Relaxed structures from a DFT study of the reaction O-H* + WF6 → O-WF5* + HF (first ligand exchange) on hydroxylated monoclinic HfO2(001), with 7.6 bridging OH per nm²

They can include metastable forms, forms that only their symmetry keeps from distorting, and reference structures, such as a clean host or a free molecule. Many lattices were held, and may come from another functional. Learned potentials proposed many of the starting structures, and made any amorphous part.

A slab (5 F, 15 H, 32 Hf, 72 O and 1 W atoms), relaxed in r2SCAN+rVV10 with the first 36 atoms held:
125
Lattice="10.179 0 0 0 10.3684 0 0 0 27.5" pbc="T T F"
H 3.292 1.962 6
H 8.381 1.962 6.001
H 3.289 7.146 6
H 8.379 7.145 6
O 3.831 1.323 6.473
O 8.92 1.323 6.473
O 3.829 6.508 6.472
O 8.919 6.507 6.472
H 0.565 0.193 6.641
H 5.654 0.192 6.641
H 0.564 5.377 6.64
H 5.653 5.374 6.643
O 4.339 3.886 6.775
O 9.429 3.885 6.775
O 4.34 9.069 6.774
O 9.429 9.069 6.774
O 1.188 0.791 7.1
O 6.277 0.791 7.099
O 1.187 5.975 7.099
O 6.276 5.973 7.1
Hf 2.993 4.966 7.691
Hf 8.083 4.966 7.691
Hf 2.994 10.15 7.691
Hf 8.083 10.15 7.691
Hf 5.069 2.405 7.925
Hf 10.159 2.406 7.924
Hf 5.069 7.59 7.924
Hf 10.158 7.59 7.924
O 1.733 3.438 8.218
O 6.823 3.437 8.218
O 1.733 8.621 8.218
O 6.823 8.621 8.218
O 3.591 1.225 9.029
O 8.681 1.225 9.029
O 3.591 6.409 9.028
O 8.681 6.409 9.028
O 4.036 3.89 9.302
O 9.12 3.886 9.312
O 4.035 9.069 9.305
O 9.122 9.072 9.309
O 0.812 1.645 9.827
O 5.902 1.649 9.832
O 0.813 6.828 9.827
O 5.899 6.835 9.834
Hf 2.463 2.773 10.186
Hf 7.551 2.775 10.202
Hf 2.463 7.954 10.195
Hf 7.552 7.959 10.199
Hf 4.707 0.208 10.65
Hf 4.698 5.402 10.65
Hf 9.784 0.221 10.652
Hf 9.783 5.403 10.653
O 1.291 4.257 10.933
O 6.393 4.272 10.938
O 1.297 9.447 10.933
O 6.397 9.448 10.945
O 3.129 1.325 11.589
O 8.215 1.334 11.606
O 3.136 6.515 11.589
O 8.211 6.514 11.601
O 3.613 3.836 11.844
O 8.706 3.849 11.889
O 3.625 9.026 11.863
O 8.712 9.028 11.875
O 0.355 0.904 12.522
O 5.448 0.882 12.522
O 0.364 6.093 12.511
O 5.447 6.075 12.539
Hf 2.051 4.947 12.798
Hf 7.143 4.95 12.819
Hf 2.043 10.121 12.807
Hf 7.164 10.145 12.832
Hf 4.243 2.369 13.221
Hf 9.372 2.395 13.285
Hf 4.302 7.598 13.264
Hf 9.37 7.579 13.262
O 0.842 3.537 13.625
O 5.946 3.461 13.566
O 0.866 8.666 13.597
O 5.993 8.681 13.621
O 2.726 6.46 14.146
O 2.682 1.27 14.153
O 7.801 1.269 14.206
O 7.81 6.456 14.175
O 3.176 3.938 14.399
O 3.171 9.123 14.413
O 8.227 3.939 14.486
O 8.313 9.123 14.464
O 4.964 1.724 15.178
O 10.112 1.765 15.204
O 10.096 6.895 15.236
O 4.984 7.007 15.257
Hf 1.7 2.768 15.54
Hf 6.611 2.805 15.481
Hf 1.697 7.912 15.509
Hf 6.787 7.945 15.534
Hf 3.757 5.413 15.746
Hf 3.717 0.196 15.787
Hf 8.942 0.215 15.816
Hf 8.866 5.387 15.792
O 5.665 4.569 16.11
O 0.554 9.561 16.229
O 5.544 9.568 16.325
O 0.495 4.383 16.352
H 6.289 5.245 16.511
O 2.414 1.312 16.707
O 7.411 1.279 16.672
O 7.447 6.39 16.702
O 2.402 6.464 16.698
H 1.115 4.977 16.828
H 6.158 10.19 16.759
O 3.013 3.847 16.936
O 8.029 9.013 16.931
H 1.088 10.08 16.861
O 2.906 9.007 16.971
O 8.101 3.668 17.081
H 3.506 3.253 17.511
H 3.42 8.385 17.494
F 5.905 2.581 17.737
F 9.429 1.089 17.773
H 7.941 8.962 17.888
W 7.851 2.339 18.306
F 7.316 0.779 19.211
F 9.334 2.845 19.288
F 7.031 3.305 19.655

A slab (5 F, 15 H, 32 Hf, 72 O and 1 W atoms), relaxed in r2SCAN+rVV10 with the first 36 atoms held:
125
Lattice="10.179 0 0 0 10.3684 0 0 0 27.5" pbc="T T F"
H 3.292 1.962 6
H 8.381 1.962 6.001
H 3.289 7.146 6
H 8.379 7.145 6
O 3.831 1.323 6.473
O 8.92 1.323 6.473
O 3.829 6.508 6.472
O 8.919 6.507 6.472
H 0.565 0.193 6.641
H 5.654 0.192 6.641
H 0.564 5.377 6.64
H 5.653 5.374 6.643
O 4.339 3.886 6.775
O 9.429 3.885 6.775
O 4.34 9.069 6.774
O 9.429 9.069 6.774
O 1.188 0.791 7.1
O 6.277 0.791 7.099
O 1.187 5.975 7.099
O 6.276 5.973 7.1
Hf 2.993 4.966 7.691
Hf 8.083 4.966 7.691
Hf 2.994 10.15 7.691
Hf 8.083 10.15 7.691
Hf 5.069 2.405 7.925
Hf 10.159 2.406 7.924
Hf 5.069 7.59 7.924
Hf 10.158 7.59 7.924
O 1.733 3.438 8.218
O 6.823 3.437 8.218
O 1.733 8.621 8.218
O 6.823 8.621 8.218
O 3.591 1.225 9.029
O 8.681 1.225 9.029
O 3.591 6.409 9.028
O 8.681 6.409 9.028
O 4.037 3.889 9.298
O 9.12 3.884 9.309
O 4.036 9.07 9.305
O 9.124 9.073 9.308
O 0.809 1.651 9.833
O 5.897 1.653 9.838
O 0.809 6.835 9.831
O 5.899 6.839 9.837
Hf 2.465 2.772 10.186
Hf 7.551 2.774 10.2
Hf 2.462 7.96 10.194
Hf 7.554 7.962 10.201
Hf 4.701 5.4 10.644
Hf 9.782 5.4 10.649
Hf 4.708 0.206 10.656
Hf 9.784 0.219 10.652
O 1.297 4.262 10.922
O 6.396 4.274 10.933
O 1.308 9.467 10.924
O 6.401 9.455 10.94
O 3.122 1.325 11.606
O 8.215 1.333 11.602
O 3.137 6.513 11.58
O 8.21 6.512 11.602
O 3.618 3.83 11.836
O 8.702 3.844 11.883
O 3.623 9.025 11.863
O 8.718 9.027 11.87
O 0.347 0.894 12.54
O 5.437 0.87 12.536
O 0.358 6.073 12.504
O 5.439 6.064 12.542
Hf 7.138 4.943 12.82
Hf 2.065 4.968 12.779
Hf 2.042 10.126 12.809
Hf 7.171 10.145 12.839
Hf 4.244 2.372 13.23
Hf 9.344 2.388 13.281
Hf 4.306 7.598 13.258
Hf 9.378 7.57 13.255
O 0.917 8.611 13.54
O 5.948 3.439 13.561
O 0.84 3.542 13.614
O 6.003 8.67 13.606
O 2.745 6.463 14.133
O 2.669 1.283 14.207
O 7.799 1.267 14.196
O 7.803 6.451 14.171
O 3.17 3.958 14.373
O 3.2 9.146 14.416
O 8.324 9.11 14.448
O 8.225 3.935 14.473
O 4.947 1.717 15.203
O 10.103 1.804 15.209
O 10.097 6.876 15.213
O 4.985 7.032 15.265
Hf 1.651 2.833 15.462
Hf 6.631 2.779 15.49
Hf 6.807 7.945 15.521
Hf 1.651 7.978 15.531
Hf 3.759 5.442 15.724
Hf 9.065 0.135 15.832
Hf 3.74 0.163 15.781
Hf 8.854 5.386 15.785
O 5.676 4.573 16.062
O 0.593 9.562 16.104
O 0.513 4.427 16.333
O 5.573 9.605 16.277
H 6.29 5.241 16.485
O 7.468 1.261 16.668
H 1.149 5.097 16.692
O 7.447 6.397 16.702
O 2.394 6.457 16.699
H 6.205 10.252 16.655
O 2.283 1.266 16.803
O 3.058 3.742 16.802
O 8.039 9 16.93
H 1.601 0.593 17.018
O 2.977 9.03 16.997
O 8.128 3.667 17.059
H 3.51 8.404 17.495
F 5.941 2.577 17.693
H 3.145 3.483 17.724
F 9.472 1.062 17.795
H 7.93 8.961 17.885
W 7.89 2.319 18.28
F 7.333 0.786 19.218
F 9.375 2.855 19.253
F 7.059 3.295 19.621

A slab (5 F, 15 H, 32 Hf, 72 O and 1 W atoms), relaxed in r2SCAN+rVV10 with the first 36 atoms held:
125
Lattice="10.179 0 0 0 10.3684 0 0 0 27.5" pbc="T T F"
H 3.292 1.962 6
H 8.381 1.962 6.001
H 3.289 7.146 6
H 8.379 7.145 6
O 3.831 1.323 6.473
O 8.92 1.324 6.473
O 3.829 6.508 6.472
O 8.919 6.507 6.472
H 0.565 0.193 6.641
H 5.654 0.192 6.641
H 0.564 5.377 6.64
H 5.653 5.374 6.643
O 4.339 3.886 6.775
O 9.429 3.885 6.775
O 4.34 9.07 6.774
O 9.429 9.07 6.774
O 1.188 0.791 7.1
O 6.277 0.791 7.099
O 1.187 5.975 7.099
O 6.276 5.973 7.1
Hf 2.993 4.966 7.691
Hf 8.083 4.966 7.691
Hf 2.994 10.15 7.691
Hf 8.083 10.15 7.691
Hf 5.069 2.406 7.925
Hf 10.158 2.406 7.924
Hf 5.069 7.59 7.924
Hf 10.158 7.59 7.924
O 1.733 3.438 8.218
O 6.823 3.437 8.218
O 1.733 8.621 8.218
O 6.823 8.621 8.218
O 3.591 1.225 9.029
O 8.681 1.225 9.029
O 3.592 6.409 9.028
O 8.681 6.409 9.028
O 4.036 3.89 9.302
O 9.12 3.885 9.312
O 4.036 9.069 9.305
O 9.122 9.072 9.309
O 0.812 1.645 9.827
O 5.902 1.649 9.832
O 0.812 6.828 9.827
O 5.9 6.835 9.834
Hf 2.462 2.773 10.186
Hf 7.551 2.775 10.203
Hf 2.464 7.954 10.195
Hf 7.552 7.959 10.199
Hf 4.707 0.208 10.65
Hf 4.698 5.402 10.65
Hf 9.785 0.221 10.652
Hf 9.783 5.403 10.653
O 1.291 4.257 10.933
O 6.394 4.272 10.938
O 1.297 9.447 10.933
O 6.397 9.448 10.945
O 3.129 1.324 11.589
O 8.215 1.334 11.605
O 3.137 6.515 11.589
O 8.211 6.514 11.601
O 3.612 3.836 11.844
O 8.706 3.849 11.889
O 3.625 9.026 11.863
O 8.712 9.028 11.875
O 0.355 0.905 12.521
O 5.448 0.882 12.521
O 0.364 6.093 12.511
O 5.447 6.075 12.539
Hf 2.051 4.947 12.798
Hf 7.144 4.95 12.819
Hf 2.043 10.121 12.807
Hf 7.164 10.145 12.832
Hf 4.243 2.369 13.221
Hf 9.372 2.395 13.285
Hf 4.303 7.598 13.264
Hf 9.37 7.579 13.262
O 0.842 3.537 13.625
O 5.946 3.461 13.566
O 0.866 8.666 13.598
O 5.993 8.682 13.621
O 2.726 6.46 14.146
O 2.682 1.27 14.153
O 7.801 1.269 14.205
O 7.81 6.457 14.175
O 3.176 3.938 14.399
O 3.171 9.123 14.413
O 8.227 3.939 14.486
O 8.313 9.123 14.464
O 4.964 1.723 15.178
O 10.112 1.765 15.204
O 10.096 6.895 15.236
O 4.984 7.008 15.257
Hf 1.7 2.767 15.541
Hf 6.611 2.805 15.481
Hf 1.697 7.912 15.509
Hf 6.787 7.945 15.533
Hf 3.757 5.413 15.746
Hf 3.717 0.195 15.787
Hf 8.943 0.215 15.816
Hf 8.866 5.386 15.792
O 5.665 4.57 16.109
O 0.555 9.562 16.228
O 5.545 9.568 16.325
O 0.496 4.383 16.353
H 6.29 5.246 16.51
O 2.413 1.311 16.707
O 7.412 1.278 16.67
O 7.447 6.39 16.703
O 2.402 6.463 16.699
H 1.115 4.978 16.828
H 6.159 10.191 16.758
O 3.014 3.847 16.936
O 8.03 9.012 16.931
H 1.091 10.083 16.858
O 2.907 9.007 16.971
O 8.1 3.668 17.082
H 3.507 3.253 17.511
H 3.419 8.385 17.495
F 5.902 2.579 17.732
F 9.428 1.089 17.774
H 7.943 8.96 17.887
W 7.849 2.337 18.306
F 7.312 0.775 19.206
F 9.331 2.846 19.288
F 7.024 3.296 19.656

A slab (5 F, 15 H, 32 Hf, 72 O and 1 W atoms), relaxed in r2SCAN+rVV10 with the first 36 atoms held:
125
Lattice="10.179 0 0 0 10.3684 0 0 0 27.5" pbc="T T F"
H 3.292 1.962 6
H 8.381 1.962 6.001
H 3.289 7.146 6
H 8.379 7.145 6
O 3.831 1.323 6.473
O 8.92 1.323 6.473
O 3.829 6.508 6.472
O 8.919 6.507 6.472
H 0.565 0.193 6.641
H 5.654 0.192 6.641
H 0.564 5.377 6.64
H 5.653 5.374 6.643
O 4.339 3.886 6.775
O 9.429 3.885 6.775
O 4.34 9.069 6.774
O 9.429 9.069 6.774
O 1.188 0.791 7.1
O 6.277 0.791 7.099
O 1.187 5.975 7.099
O 6.276 5.973 7.1
Hf 2.993 4.966 7.691
Hf 8.083 4.966 7.691
Hf 2.994 10.15 7.691
Hf 8.083 10.15 7.691
Hf 5.069 2.405 7.925
Hf 10.159 2.406 7.924
Hf 5.069 7.59 7.924
Hf 10.158 7.59 7.924
O 1.733 3.438 8.218
O 6.823 3.437 8.218
O 1.733 8.621 8.218
O 6.823 8.621 8.218
O 3.591 1.225 9.029
O 8.681 1.225 9.029
O 3.591 6.409 9.028
O 8.681 6.409 9.028
O 4.034 3.885 9.301
O 9.122 3.885 9.299
O 4.037 9.07 9.31
O 9.116 9.07 9.322
O 0.81 1.642 9.831
O 5.912 1.632 9.821
O 0.817 6.831 9.816
O 5.906 6.825 9.819
Hf 2.464 2.769 10.188
Hf 7.554 2.771 10.192
Hf 2.46 7.961 10.195
Hf 7.544 7.96 10.205
Hf 4.689 5.405 10.643
Hf 9.787 5.407 10.64
Hf 4.714 0.211 10.657
Hf 9.788 0.216 10.664
O 6.37 4.249 10.936
O 1.294 4.263 10.921
O 1.296 9.443 10.944
O 6.391 9.431 10.983
O 3.14 1.321 11.59
O 8.209 1.33 11.625
O 3.127 6.519 11.589
O 8.214 6.518 11.592
O 3.608 3.84 11.849
O 8.701 3.847 11.838
O 3.625 9.028 11.876
O 8.707 9.038 11.917
O 0.365 0.903 12.517
O 5.477 0.913 12.517
O 0.361 6.103 12.495
O 5.457 6.112 12.497
Hf 2.044 4.948 12.792
Hf 7.143 4.968 12.778
Hf 2.057 10.12 12.829
Hf 7.158 10.133 12.874
Hf 4.244 2.366 13.235
Hf 9.359 2.396 13.243
Hf 4.28 7.586 13.264
Hf 9.381 7.581 13.287
O 0.824 3.534 13.593
O 5.898 3.545 13.622
O 0.876 8.67 13.613
O 5.959 8.695 13.656
O 2.693 1.274 14.147
O 2.73 6.446 14.147
O 7.793 6.46 14.158
O 7.778 1.296 14.259
O 3.149 3.93 14.401
O 8.223 3.956 14.368
O 3.187 9.114 14.453
O 8.291 9.125 14.556
O 10.08 1.755 15.148
O 4.977 1.71 15.165
O 10.122 6.842 15.198
O 5.026 6.866 15.215
Hf 6.671 2.781 15.423
Hf 1.662 2.757 15.515
Hf 1.711 7.876 15.506
Hf 6.757 7.882 15.509
Hf 3.755 5.346 15.77
Hf 8.862 5.34 15.758
Hf 3.697 0.225 15.873
Hf 8.958 0.298 15.905
O 5.589 4.384 16.337
O 0.412 9.401 16.258
O 0.484 4.378 16.351
O 5.572 9.431 16.428
O 2.227 1.246 16.637
O 2.391 6.395 16.693
O 7.548 6.446 16.713
O 7.121 1.123 16.797
O 8.063 3.613 16.812
H 1.124 5.007 16.756
H 6.222 4.988 16.78
O 2.97 3.765 16.931
H 0.923 9.898 16.928
O 2.845 8.977 16.972
O 7.808 9.06 17.131
H 3.402 3.159 17.541
H 8.398 3.153 17.59
F 4.61 0.869 17.689
F 9.496 0.883 17.691
H 3.282 8.496 17.681
H 8.346 8.601 17.793
W 6.362 10.275 18.002
F 5.177 9.145 18.93
F 6.27 1.332 19.202
F 7.553 9.715 19.335
